Relaxed structures from a DFT study of these cases:
- H2 adsorbed on Cu2O(100) with 5.6 bridging OH per nm² (a model of copper's native oxide), carrying the product of Ru(EtCp)2 → C14H17Ru* + H* (by C-H scission, and then H2O leaves to the gas, taking the surface's OH with it)
- the reaction Ru(EtCp)(C7H8)* + H2 → RuH(C7H8)* + EtCpH on Cu2O(100) with 5.6 bridging OH per nm² (a model of copper's native oxide), carrying the product of Ru(EtCp)2 → C14H17Ru* + H* (by C-H scission, and then H2O leaves to the gas, taking the surface's OH with it)

They can include metastable forms and reference structures, such as a clean host or a free molecule. Learned potentials proposed many of the starting structures, and made any amorphous part.

A slab (C14Cu64H32O39Ru), relaxed in r2SCAN+rVV10 with the first 56 atoms held:
150
Lattice="11.9648 0 0 0 11.9648 0 0 0 30" pbc="T T F"
H 2.984 0.804 6.008
H 8.967 0.816 6.012
H 5.975 3.802 6.002
H 11.955 3.81 6.005
H 2.991 6.791 6.003
H 8.97 6.787 6
H -0.001 9.783 6.015
H 5.982 9.79 6.003
O 5.976 2.989 6.521
O 11.957 2.994 6.521
O 2.989 5.976 6.522
O 8.971 5.975 6.521
O 5.98 8.975 6.521
O 11.962 8.967 6.53
O 2.984 11.954 6.526
O 8.966 11.963 6.525
Cu 1.565 0.014 7.71
Cu 4.402 0.014 7.711
Cu 7.549 0.019 7.712
Cu 10.384 0.017 7.71
Cu 1.411 3.013 7.706
Cu 4.558 3.011 7.706
Cu 7.394 3.013 7.707
Cu 10.54 3.014 7.707
Cu 1.57 6.001 7.706
Cu 4.406 5.999 7.708
Cu 7.552 5.999 7.706
Cu 10.388 6.001 7.708
Cu 1.416 8.988 7.714
Cu 4.563 8.997 7.706
Cu 7.397 8.995 7.708
Cu 10.542 8.988 7.713
O 5.975 0.001 8.656
O 2.984 2.988 8.651
O 8.967 2.99 8.653
O 5.98 5.982 8.652
O 11.962 5.983 8.652
O 2.992 8.972 8.655
O 8.968 8.971 8.656
O 11.957 11.963 8.655
Cu 2.983 1.487 9.714
Cu 5.978 1.505 9.71
Cu 8.969 1.488 9.714
Cu 11.958 1.503 9.708
Cu 2.985 4.491 9.708
Cu 5.98 4.481 9.716
Cu 8.97 4.493 9.71
Cu 11.96 4.482 9.714
Cu 2.989 7.469 9.715
Cu 5.978 7.486 9.708
Cu 8.969 7.469 9.718
Cu 11.961 7.485 9.71
Cu 2.986 10.476 9.71
Cu 5.977 10.464 9.718
Cu 8.969 10.476 9.71
Cu 11.958 10.46 9.715
O 2.953 0.001 10.785
O 0.113 2.987 10.793
O 5.924 2.989 10.796
O 2.997 5.976 10.782
O 8.856 5.978 10.778
O 0.027 8.973 10.793
O 5.973 8.97 10.795
O 9.006 11.962 10.792
Cu 7.473 2.973 11.793
Cu 10.543 2.976 11.809
Cu 1.448 5.967 11.784
Cu 10.378 5.985 11.792
Cu 4.452 11.933 11.838
Cu 7.49 11.921 11.834
Cu 1.493 0.021 11.893
Cu 10.502 0.013 11.87
Cu 1.575 3.071 11.935
Cu 4.482 3.071 11.944
Cu 4.444 5.996 11.923
Cu 7.392 5.992 11.891
Cu 4.493 8.946 11.89
Cu 1.522 8.966 11.875
Cu 7.475 8.975 11.861
Cu 10.49 8.98 11.855
O 9.006 2.97 12.819
O 11.887 5.981 12.818
O 8.987 8.989 12.915
O 5.964 11.87 12.867
O 0.015 0.036 12.977
O 5.929 6.007 13.009
O 3.007 8.923 12.965
O 3.035 3.189 13.076
Cu 2.755 7.188 13.668
Cu 9.053 1.413 13.8
Cu 6.149 1.482 13.774
Cu 11.869 4.388 13.751
Cu 9.018 4.539 13.789
Cu 8.999 7.399 13.842
Cu 11.92 7.565 13.771
Cu 2.986 10.534 13.845
Cu 3.003 1.532 13.874
Cu 0.06 1.62 13.909
Cu 6.178 4.399 13.854
Cu 6.138 7.585 13.921
Cu 0.039 10.406 13.889
Cu 6.065 10.351 13.89
Cu 9.046 10.565 13.858
Cu 2.89 4.79 14.066
O 6.361 2.903 14.927
O 2.956 0.039 14.97
O 9.058 0.03 15.033
O 8.981 5.948 14.997
O 11.931 8.947 15.015
O 11.916 3.064 15.054
O 6.164 8.986 15.135
H 7.255 2.863 15.292
C 2.564 6.183 15.337
H 3.729 0.027 15.549
H 9.893 0.038 15.518
H 9.787 5.947 15.528
H 0.768 8.869 15.549
H 0.763 3.213 15.563
H 7.027 9.026 15.567
H 0.413 5.641 15.779
H 4.537 7.086 15.976
H 4.38 2.714 16.054
C 1.337 6.092 16.118
C 3.512 6.842 16.227
H 6.367 4.274 16.837
H 1.87 2.196 16.939
C 3.932 3.073 16.969
Ru 2.891 4.995 17.183
H 4.073 9.626 17.181
C 2.599 2.83 17.425
C 1.531 6.702 17.388
C 2.876 7.182 17.458
H 2.448 9.858 17.837
C 4.616 3.872 17.94
C 6.061 4.262 17.884
H 5.921 6.411 17.973
C 3.457 9.515 18.077
H 0.794 6.795 18.173
H 6.643 3.466 18.367
C 6.4 5.6 18.523
H 7.478 5.77 18.5
C 3.447 8.051 18.532
C 2.444 3.487 18.683
H 4.465 7.74 18.77
H 3.86 10.166 18.855
C 3.685 4.126 18.999
H 1.552 3.494 19.291
H 2.857 7.94 19.446
H 6.075 5.656 19.564
H 3.881 4.709 19.887

A slab (C14Cu64H34O39Ru), relaxed in r2SCAN+rVV10 with the first 56 atoms held:
152
Lattice="11.9648 0 0 0 11.9648 0 0 0 30" pbc="T T F"
H 2.984 0.804 6.008
H 8.967 0.816 6.012
H 5.975 3.802 6.002
H 11.955 3.81 6.005
H 2.991 6.791 6.003
H 8.97 6.787 6
H -0.001 9.783 6.015
H 5.982 9.79 6.003
O 5.976 2.989 6.521
O 11.957 2.994 6.521
O 2.989 5.976 6.522
O 8.971 5.975 6.521
O 5.98 8.975 6.521
O 11.962 8.967 6.53
O 2.984 11.954 6.526
O 8.966 11.963 6.525
Cu 1.565 0.014 7.71
Cu 4.402 0.014 7.711
Cu 7.549 0.019 7.712
Cu 10.384 0.017 7.71
Cu 1.411 3.013 7.706
Cu 4.558 3.011 7.706
Cu 7.394 3.013 7.707
Cu 10.54 3.014 7.707
Cu 1.57 6.001 7.706
Cu 4.406 5.999 7.708
Cu 7.552 5.999 7.706
Cu 10.388 6.001 7.708
Cu 1.416 8.988 7.714
Cu 4.563 8.997 7.706
Cu 7.397 8.995 7.708
Cu 10.542 8.988 7.713
O 5.975 0.001 8.656
O 2.984 2.988 8.651
O 8.967 2.99 8.653
O 5.98 5.982 8.652
O 11.962 5.983 8.652
O 2.992 8.972 8.655
O 8.968 8.971 8.656
O 11.957 11.963 8.655
Cu 2.983 1.487 9.714
Cu 5.978 1.505 9.71
Cu 8.969 1.488 9.714
Cu 11.958 1.503 9.708
Cu 2.985 4.491 9.708
Cu 5.98 4.481 9.716
Cu 8.97 4.493 9.71
Cu 11.96 4.482 9.714
Cu 2.989 7.469 9.715
Cu 5.978 7.486 9.708
Cu 8.969 7.469 9.718
Cu 11.961 7.485 9.71
Cu 2.986 10.476 9.71
Cu 5.977 10.464 9.718
Cu 8.969 10.476 9.71
Cu 11.958 10.46 9.715
O 2.948 0.001 10.785
O 0.116 2.987 10.793
O 5.927 2.989 10.796
O 2.994 5.976 10.782
O 8.858 5.978 10.778
O 0.029 8.973 10.793
O 5.973 8.97 10.795
O 9.01 11.962 10.792
Cu 7.478 2.972 11.79
Cu 10.549 2.976 11.811
Cu 1.446 5.964 11.786
Cu 10.379 5.982 11.793
Cu 4.449 11.927 11.833
Cu 7.491 11.914 11.829
Cu 1.49 0.021 11.897
Cu 10.503 0.015 11.874
Cu 1.579 3.069 11.935
Cu 4.485 3.069 11.944
Cu 4.441 6 11.924
Cu 7.392 5.996 11.889
Cu 4.493 8.945 11.891
Cu 1.523 8.966 11.876
Cu 7.477 8.972 11.86
Cu 10.493 8.978 11.856
O 9.01 2.967 12.818
O 11.886 5.974 12.822
O 8.99 8.986 12.915
O 5.964 11.855 12.858
O 0.013 0.038 12.984
O 5.929 6.015 13.006
O 3.008 8.921 12.967
O 3.039 3.188 13.077
Cu 6.146 1.479 13.747
Cu 2.747 7.187 13.67
Cu 9.041 1.41 13.799
Cu 6.178 4.404 13.843
Cu 11.885 4.382 13.756
Cu 9.021 4.535 13.79
Cu 9.002 7.396 13.842
Cu 11.92 7.561 13.771
Cu 2.992 10.531 13.849
Cu 3.013 1.529 13.873
Cu 0.076 1.62 13.917
Cu 6.142 7.587 13.928
Cu 6.073 10.337 13.884
Cu 0.038 10.407 13.892
Cu 9.033 10.563 13.857
Cu 2.889 4.79 14.068
O 6.355 2.899 14.902
O 2.97 0.037 14.97
O 9.029 0.027 15.034
O 8.984 5.945 14.997
O 11.928 8.944 15.014
O 11.945 3.063 15.064
O 6.176 8.985 15.145
H 7.245 2.855 15.278
C 2.558 6.184 15.339
H 3.745 0.024 15.547
H 9.857 0.035 15.53
H 9.79 5.944 15.529
H 0.764 8.868 15.55
H 0.798 3.213 15.565
H 7.043 9.022 15.569
H 0.41 5.628 15.783
H 4.376 2.712 16.017
H 4.528 7.091 15.98
C 1.333 6.081 16.123
C 3.505 6.84 16.232
H 5.815 11.892 16.469
H 6.357 4.333 16.759
C 3.946 3.067 16.942
H 5.483 0.374 16.969
H 1.89 2.176 16.953
Ru 2.898 4.984 17.177
H 4.104 9.597 17.201
C 2.624 2.814 17.425
C 1.528 6.681 17.397
C 2.87 7.168 17.468
C 6.083 4.276 17.814
H 2.476 9.853 17.837
C 4.644 3.872 17.9
H 5.918 6.418 17.998
C 3.477 9.494 18.09
H 6.688 3.468 18.246
H 0.791 6.766 18.184
H 7.504 5.78 18.43
C 6.431 5.592 18.493
C 3.44 8.032 18.546
C 2.489 3.471 18.685
H 4.451 7.707 18.798
H 3.881 10.141 18.871
C 3.731 4.119 18.977
H 1.61 3.471 19.311
H 6.152 5.6 19.548
H 2.838 7.929 19.453
H 3.941 4.702 19.861

A slab (C14Cu64H34O39Ru), relaxed in r2SCAN+rVV10 with the first 56 atoms held:
152
Lattice="11.9648 0 0 0 11.9648 0 0 0 30" pbc="T T F"
H 2.984 0.804 6.008
H 8.967 0.816 6.012
H 5.975 3.802 6.002
H 11.955 3.81 6.005
H 2.991 6.791 6.003
H 8.97 6.787 6
H -0.001 9.783 6.015
H 5.982 9.79 6.003
O 5.976 2.989 6.521
O 11.957 2.994 6.521
O 2.989 5.976 6.522
O 8.971 5.975 6.521
O 5.98 8.975 6.521
O 11.962 8.967 6.53
O 2.984 11.954 6.526
O 8.966 11.963 6.525
Cu 1.565 0.014 7.71
Cu 4.402 0.014 7.711
Cu 7.549 0.019 7.712
Cu 10.384 0.017 7.71
Cu 1.411 3.013 7.706
Cu 4.558 3.011 7.706
Cu 7.394 3.013 7.707
Cu 10.54 3.014 7.707
Cu 1.57 6.001 7.706
Cu 4.406 5.999 7.708
Cu 7.552 5.999 7.706
Cu 10.388 6.001 7.708
Cu 1.416 8.988 7.714
Cu 4.563 8.997 7.706
Cu 7.397 8.995 7.708
Cu 10.542 8.988 7.713
O 5.975 0.001 8.656
O 2.984 2.988 8.651
O 8.967 2.99 8.653
O 5.98 5.982 8.652
O 11.962 5.983 8.652
O 2.992 8.972 8.655
O 8.968 8.971 8.656
O 11.957 11.963 8.655
Cu 2.983 1.487 9.714
Cu 5.978 1.505 9.71
Cu 8.969 1.488 9.714
Cu 11.958 1.503 9.708
Cu 2.985 4.491 9.708
Cu 5.98 4.481 9.716
Cu 8.97 4.493 9.71
Cu 11.96 4.482 9.714
Cu 2.989 7.469 9.715
Cu 5.978 7.486 9.708
Cu 8.969 7.469 9.718
Cu 11.961 7.485 9.71
Cu 2.986 10.476 9.71
Cu 5.977 10.464 9.718
Cu 8.969 10.476 9.71
Cu 11.958 10.46 9.715
O 2.954 0.001 10.785
O 0.115 2.987 10.794
O 5.928 2.988 10.796
O 2.985 5.976 10.782
O 8.858 5.978 10.779
O 0.026 8.973 10.792
O 5.979 8.969 10.795
O 9.009 11.962 10.791
Cu 7.477 2.97 11.795
Cu 10.551 2.975 11.817
Cu 1.435 5.965 11.786
Cu 10.374 5.977 11.8
Cu 4.454 11.926 11.835
Cu 7.494 11.914 11.833
Cu 1.493 0.02 11.893
Cu 10.503 0.014 11.872
Cu 1.58 3.07 11.934
Cu 4.483 3.074 11.941
Cu 4.434 6.004 11.922
Cu 7.389 5.992 11.885
Cu 1.521 8.975 11.873
Cu 4.495 8.953 11.886
Cu 7.481 8.971 11.862
Cu 10.492 8.977 11.858
O 9.01 2.966 12.821
O 11.879 5.964 12.831
O 8.992 8.986 12.92
O 5.968 11.85 12.862
O 0.016 0.035 12.978
O 5.924 6.009 13.001
O 3.008 8.946 12.959
O 3.039 3.198 13.076
Cu 2.732 7.207 13.646
Cu 9.053 1.414 13.807
Cu 6.139 1.462 13.768
Cu 6.162 4.393 13.838
Cu 11.9 4.374 13.768
Cu 8.998 4.531 13.794
Cu 8.99 7.396 13.848
Cu 11.913 7.554 13.775
Cu 2.985 10.552 13.847
Cu 3.016 1.546 13.882
Cu 0.086 1.614 13.914
Cu 6.152 7.582 13.918
Cu 6.08 10.339 13.895
Cu 0.037 10.406 13.891
Cu 9.046 10.564 13.86
Cu 2.88 4.812 14.047
O 6.32 2.892 14.909
O 9.056 0.028 15.036
O 2.966 0.054 14.978
O 8.935 5.943 14.994
O 11.918 8.943 15.011
O 0.021 3.051 15.073
O 6.183 8.977 15.141
H 7.195 2.861 15.319
C 2.546 6.203 15.32
H 9.89 0.032 15.523
H 3.74 0.033 15.555
H 0.853 3.185 15.552
H 9.711 5.923 15.567
H 0.745 8.86 15.559
H 7.046 9.015 15.573
H 0.414 5.627 15.812
H 4.503 7.186 15.898
H 4.364 2.783 16.092
C 1.331 6.114 16.12
C 3.487 6.926 16.168
H 6.336 4.558 16.613
H 10.554 4.098 16.85
C 3.984 3.19 17.018
H 4.094 9.713 17
H 1.931 2.303 17.193
Ru 2.936 5.109 17.204
H 10.187 4.477 17.379
C 1.524 6.781 17.361
C 2.856 7.3 17.394
C 2.693 2.959 17.588
H 2.46 10.001 17.609
C 6.148 4.483 17.686
C 4.727 4.055 17.886
H 5.928 6.614 17.937
C 3.46 9.659 17.889
H 6.803 3.683 18.056
H 0.793 6.888 18.15
H 7.576 6.028 18.161
C 6.526 5.799 18.348
C 3.425 8.223 18.423
H 3.856 10.348 18.637
H 4.437 7.914 18.693
C 2.625 3.685 18.816
C 3.876 4.354 19
H 2.823 8.169 19.334
H 6.376 5.776 19.43
H 1.784 3.712 19.492
H 4.132 4.987 19.837

A slab (C14Cu64H32O39Ru), relaxed in r2SCAN+rVV10 with the first 56 atoms held:
150
Lattice="11.9648 0 0 0 11.9648 0 0 0 30" pbc="T T F"
H 2.984 0.804 6.008
H 8.967 0.816 6.012
H 5.975 3.802 6.002
H 11.955 3.81 6.005
H 2.991 6.791 6.003
H 8.97 6.787 6
H -0.001 9.783 6.015
H 5.982 9.79 6.003
O 5.976 2.989 6.521
O 11.957 2.994 6.521
O 2.989 5.976 6.522
O 8.971 5.975 6.521
O 5.98 8.975 6.521
O 11.962 8.967 6.53
O 2.984 11.954 6.526
O 8.966 11.963 6.525
Cu 1.565 0.014 7.71
Cu 4.402 0.014 7.711
Cu 7.549 0.019 7.712
Cu 10.384 0.017 7.71
Cu 1.411 3.013 7.706
Cu 4.558 3.011 7.706
Cu 7.394 3.013 7.707
Cu 10.54 3.014 7.707
Cu 1.57 6.001 7.706
Cu 4.406 5.999 7.708
Cu 7.552 5.999 7.706
Cu 10.388 6.001 7.708
Cu 1.416 8.988 7.714
Cu 4.563 8.997 7.706
Cu 7.397 8.995 7.708
Cu 10.542 8.988 7.713
O 5.975 0.001 8.656
O 2.984 2.988 8.651
O 8.967 2.99 8.653
O 5.98 5.982 8.652
O 11.962 5.983 8.652
O 2.992 8.972 8.655
O 8.968 8.971 8.656
O 11.957 11.963 8.655
Cu 2.983 1.487 9.714
Cu 5.978 1.505 9.71
Cu 8.969 1.488 9.714
Cu 11.958 1.503 9.708
Cu 2.985 4.491 9.708
Cu 5.98 4.481 9.716
Cu 8.97 4.493 9.71
Cu 11.96 4.482 9.714
Cu 2.989 7.469 9.715
Cu 5.978 7.486 9.708
Cu 8.969 7.469 9.718
Cu 11.961 7.485 9.71
Cu 2.986 10.476 9.71
Cu 5.977 10.464 9.718
Cu 8.969 10.476 9.71
Cu 11.958 10.46 9.715
O 2.955 0.001 10.785
O 0.114 2.987 10.794
O 5.927 2.989 10.796
O 2.991 5.976 10.781
O 8.857 5.978 10.779
O 0.026 8.973 10.793
O 5.978 8.969 10.795
O 9.008 11.962 10.792
Cu 7.476 2.972 11.794
Cu 10.548 2.976 11.815
Cu 1.438 5.963 11.78
Cu 10.376 5.976 11.796
Cu 4.455 11.926 11.837
Cu 7.492 11.915 11.834
Cu 1.494 0.02 11.892
Cu 10.503 0.015 11.871
Cu 1.579 3.069 11.933
Cu 4.484 3.074 11.942
Cu 4.437 6.004 11.926
Cu 7.391 5.992 11.89
Cu 1.523 8.975 11.871
Cu 4.496 8.951 11.887
Cu 7.481 8.971 11.862
Cu 10.492 8.976 11.857
O 9.007 2.97 12.821
O 11.883 5.962 12.825
O 8.991 8.983 12.92
O 5.967 11.853 12.865
O 0.016 0.036 12.977
O 5.927 6.008 13.007
O 3.009 8.941 12.96
O 3.039 3.199 13.075
Cu 2.725 7.202 13.645
Cu 9.054 1.414 13.803
Cu 6.142 1.466 13.771
Cu 6.172 4.395 13.844
Cu 11.897 4.376 13.769
Cu 9.018 4.533 13.797
Cu 9.004 7.391 13.845
Cu 11.917 7.551 13.771
Cu 2.982 10.549 13.845
Cu 3.014 1.548 13.883
Cu 0.081 1.615 13.915
Cu 6.165 7.58 13.923
Cu 6.088 10.341 13.896
Cu 0.039 10.405 13.888
Cu 9.05 10.563 13.858
Cu 2.874 4.807 14.05
O 6.334 2.894 14.915
O 9.061 0.029 15.032
O 2.963 0.053 14.974
O 8.987 5.942 15.005
O 11.923 8.941 15.006
O 0.007 3.052 15.072
O 6.199 8.978 15.142
H 7.214 2.857 15.314
C 2.54 6.198 15.32
H 9.895 0.037 15.519
H 9.796 5.941 15.531
H 3.735 0.031 15.553
H 0.833 3.184 15.561
H 0.751 8.859 15.553
H 7.063 9.019 15.572
H 0.416 5.61 15.831
H 4.494 7.196 15.88
H 4.395 2.798 16.114
C 1.33 6.108 16.129
C 3.481 6.933 16.158
H 6.37 4.533 16.645
C 4.006 3.205 17.036
H 4.084 9.732 16.972
H 1.958 2.307 17.198
Ru 2.944 5.119 17.211
C 1.528 6.786 17.364
C 2.857 7.312 17.385
C 2.715 2.968 17.599
H 2.447 10.01 17.58
C 6.16 4.508 17.716
H 5.935 6.65 17.845
C 4.739 4.077 17.906
C 3.45 9.678 17.862
H 6.813 3.733 18.14
H 7.572 6.077 18.165
H 0.802 6.893 18.158
C 6.515 5.858 18.322
C 3.427 8.245 18.404
H 3.841 10.376 18.605
H 4.443 7.943 18.667
C 2.633 3.696 18.824
C 3.879 4.375 19.014
H 2.833 8.192 19.32
H 6.321 5.893 19.396
H 1.788 3.723 19.494
H 4.125 5.012 19.85

A slab (C14Cu64H32O39Ru), relaxed in r2SCAN+rVV10 with the first 56 atoms held:
150
Lattice="11.9648 0 0 0 11.9648 0 0 0 30" pbc="T T F"
H 2.984 0.804 6.008
H 8.967 0.816 6.012
H 5.975 3.802 6.002
H 11.955 3.81 6.005
H 2.991 6.791 6.003
H 8.97 6.787 6
H -0.001 9.783 6.015
H 5.982 9.79 6.003
O 5.976 2.989 6.521
O 11.957 2.994 6.521
O 2.989 5.976 6.522
O 8.971 5.975 6.521
O 5.98 8.975 6.521
O 11.962 8.967 6.53
O 2.984 11.954 6.526
O 8.966 11.963 6.525
Cu 1.565 0.014 7.71
Cu 4.402 0.014 7.711
Cu 7.549 0.019 7.712
Cu 10.384 0.017 7.71
Cu 1.411 3.013 7.706
Cu 4.558 3.011 7.706
Cu 7.394 3.013 7.707
Cu 10.54 3.014 7.707
Cu 1.57 6.001 7.706
Cu 4.406 5.999 7.708
Cu 7.552 5.999 7.706
Cu 10.388 6.001 7.708
Cu 1.416 8.988 7.714
Cu 4.563 8.997 7.706
Cu 7.397 8.995 7.708
Cu 10.542 8.988 7.713
O 5.975 0.001 8.656
O 2.984 2.988 8.651
O 8.967 2.99 8.653
O 5.98 5.982 8.652
O 11.962 5.983 8.652
O 2.992 8.972 8.655
O 8.968 8.971 8.656
O 11.957 11.963 8.655
Cu 2.983 1.487 9.714
Cu 5.978 1.505 9.71
Cu 8.969 1.488 9.714
Cu 11.958 1.503 9.708
Cu 2.985 4.491 9.708
Cu 5.98 4.481 9.716
Cu 8.97 4.493 9.71
Cu 11.96 4.482 9.714
Cu 2.989 7.469 9.715
Cu 5.978 7.486 9.708
Cu 8.969 7.469 9.718
Cu 11.961 7.485 9.71
Cu 2.986 10.476 9.71
Cu 5.977 10.464 9.718
Cu 8.969 10.476 9.71
Cu 11.958 10.46 9.715
O 0.091 2.988 10.79
O 5.942 2.989 10.797
O 3.009 5.974 10.784
O 8.851 5.979 10.78
O 0.037 8.974 10.793
O 5.97 8.972 10.794
O 2.956 11.962 10.784
O 9.001 11.962 10.794
Cu 7.484 2.982 11.805
Cu 10.532 2.986 11.816
Cu 1.464 5.961 11.789
Cu 10.376 5.995 11.79
Cu 7.486 11.945 11.841
Cu 4.455 11.957 11.841
Cu 1.487 0.021 11.883
Cu 10.499 0.018 11.872
Cu 1.561 3.058 11.913
Cu 4.491 3.057 11.932
Cu 4.456 5.97 11.925
Cu 7.39 5.988 11.9
Cu 1.534 8.916 11.871
Cu 4.497 8.901 11.895
Cu 7.476 8.987 11.854
Cu 10.497 8.99 11.85
O 9.008 2.986 12.843
O 11.894 6.002 12.807
O 8.991 9.006 12.904
O 5.964 11.932 12.881
O 0.014 0.048 12.977
O 3.027 3.139 13.039
O 5.93 5.996 13.024
O 3.012 8.802 12.967
Cu 9.066 1.421 13.814
Cu 2.975 1.458 13.785
Cu 6.213 1.528 13.806
Cu 11.861 4.439 13.774
Cu 9.025 4.567 13.796
Cu 2.776 7.1 13.752
Cu 9 7.42 13.837
Cu 11.93 7.566 13.782
Cu 2.983 10.433 13.8
Cu 0.016 1.644 13.899
Cu 6.213 4.403 13.886
Cu 6.145 7.592 13.907
Cu 0.04 10.408 13.875
Cu 6.08 10.392 13.87
Cu 9.051 10.576 13.857
Cu 2.858 4.687 14.103
O 2.928 11.926 14.883
O 9.065 0.033 15.044
O 6.446 2.934 14.984
O 11.853 3.093 15.043
O 8.991 5.979 15.003
O 11.95 8.952 15.015
O 6.196 9.012 15.096
H 7.358 2.914 15.307
C 2.68 6.074 15.408
H 9.899 0.035 15.53
H 9.804 5.983 15.523
H 0.8 8.894 15.53
H 7.066 9.05 15.515
H 3.681 11.933 15.487
H 0.686 3.24 15.578
H 4.431 2.373 15.861
H 0.506 5.824 15.965
H 4.813 6.529 15.968
C 1.514 6.062 16.28
C 3.783 6.437 16.285
H 1.819 1.875 16.351
C 3.882 2.636 16.754
C 2.49 2.421 17
Ru 2.922 4.588 17.081
H 6.298 4.097 17.242
H 6.657 1.634 17.46
C 1.897 6.444 17.596
C 3.308 6.692 17.602
H 5.74 8.082 17.623
C 4.46 3.26 17.902
C 5.909 3.563 18.112
H 6.039 6.429 18.156
C 6.724 2.287 18.333
C 2.19 2.928 18.298
H 1.241 6.542 18.449
C 5.591 7.38 18.446
H 7.777 2.521 18.501
H 1.224 2.914 18.779
C 4.108 7.222 18.755
C 3.403 3.442 18.852
H 6.012 4.228 18.975
H 3.692 8.2 19.027
H 6.357 1.731 19.198
H 6.129 7.756 19.317
H 3.963 6.583 19.631
H 3.514 3.898 19.826

A slab (C7Cu64H24O39Ru), relaxed in r2SCAN+rVV10 with the first 56 atoms held:
135
Lattice="11.9648 0 0 0 11.9648 0 0 0 30" pbc="T T F"
H 2.984 0.804 6.008
H 8.967 0.816 6.012
H 5.975 3.802 6.002
H 11.955 3.81 6.005
H 2.991 6.791 6.003
H 8.97 6.787 6
H -0.001 9.783 6.015
H 5.982 9.79 6.003
O 5.976 2.989 6.521
O 11.957 2.994 6.521
O 2.989 5.976 6.522
O 8.971 5.975 6.521
O 5.98 8.975 6.521
O 11.962 8.967 6.53
O 2.984 11.954 6.526
O 8.966 11.963 6.525
Cu 1.565 0.014 7.71
Cu 4.402 0.014 7.711
Cu 7.549 0.019 7.712
Cu 10.384 0.017 7.71
Cu 1.411 3.013 7.706
Cu 4.558 3.011 7.706
Cu 7.394 3.013 7.707
Cu 10.54 3.014 7.707
Cu 1.57 6.001 7.706
Cu 4.406 5.999 7.708
Cu 7.552 5.999 7.706
Cu 10.388 6.001 7.708
Cu 1.416 8.988 7.714
Cu 4.563 8.997 7.706
Cu 7.397 8.995 7.708
Cu 10.542 8.988 7.713
O 5.975 0.001 8.656
O 2.984 2.988 8.651
O 8.967 2.99 8.653
O 5.98 5.982 8.652
O 11.962 5.983 8.652
O 2.992 8.972 8.655
O 8.968 8.971 8.656
O 11.957 11.963 8.655
Cu 2.983 1.487 9.714
Cu 5.978 1.505 9.71
Cu 8.969 1.488 9.714
Cu 11.958 1.503 9.708
Cu 2.985 4.491 9.708
Cu 5.98 4.481 9.716
Cu 8.97 4.493 9.71
Cu 11.96 4.482 9.714
Cu 2.989 7.469 9.715
Cu 5.978 7.486 9.708
Cu 8.969 7.469 9.718
Cu 11.961 7.485 9.71
Cu 2.986 10.476 9.71
Cu 5.977 10.464 9.718
Cu 8.969 10.476 9.71
Cu 11.958 10.46 9.715
O 5.993 2.992 10.799
O 11.948 2.99 10.786
O 2.986 5.978 10.779
O 8.989 5.977 10.785
O 0.103 8.966 10.795
O 5.923 8.974 10.795
O 3.001 11.958 10.791
O 8.901 11.963 10.79
Cu 1.488 2.923 11.849
Cu 4.501 5.97 11.83
Cu 7.49 5.964 11.84
Cu 7.472 8.993 11.795
Cu 10.543 8.967 11.82
Cu 1.453 11.913 11.777
Cu 10.42 11.94 11.822
Cu 4.496 0.02 11.854
Cu 7.426 0.046 11.893
Cu 4.487 2.96 11.854
Cu 7.462 2.992 11.905
Cu 10.471 2.965 11.881
Cu 1.514 5.921 11.893
Cu 10.482 5.951 11.852
Cu 1.574 8.88 11.917
Cu 4.479 8.895 11.946
O 9.005 8.991 12.823
O 2.986 2.948 12.886
O 11.957 5.906 12.941
O 5.999 5.97 12.902
O 11.933 11.905 12.856
O 5.939 0.13 12.983
O 8.974 2.972 12.956
O 3.022 8.769 13.07
Cu 3.114 4.694 13.66
Cu 6.214 7.613 13.728
Cu 2.916 10.497 13.722
Cu 0.032 1.498 13.824
Cu 9.027 7.425 13.788
Cu 0.055 10.339 13.825
Cu 6.092 10.484 13.847
Cu 9.033 10.538 13.818
Cu 9.022 1.396 13.896
Cu 0.086 4.315 13.855
Cu 6.072 4.392 13.872
Cu 9.012 4.561 13.866
Cu 2.99 7.073 13.902
Cu 0.044 7.487 13.872
Cu 6.081 1.67 13.982
O 2.78 0.131 14.619
Cu 3.371 2.059 14.557
O 0.18 2.891 15.033
O 9.022 6.02 14.999
O 0.059 8.926 15.031
O 6.252 9.015 14.952
O 9.035 11.919 15.053
O 6.19 3.069 15.244
H 1.079 2.843 15.4
C 3.336 5.862 15.371
H 7.114 9.057 15.385
H 9.843 6.03 15.508
H 0.895 8.926 15.515
H 9.867 11.911 15.543
H 2.883 11.897 15.556
H 7.036 3.231 15.682
H 5.431 6.681 15.65
Ru 4.282 3.993 15.896
H 3.657 2.325 16.105
C 4.6 6.124 16.063
H 1.511 4.816 16.192
C 2.532 5.135 16.344
H 7.313 5.108 17.078
H 7.102 6.835 17.292
C 4.582 5.556 17.367
C 3.303 4.919 17.529
C 7.049 5.876 17.809
H 2.973 4.386 18.409
C 5.665 5.631 18.394
H 7.809 5.875 18.592
H 5.656 4.707 18.981
H 5.417 6.437 19.096
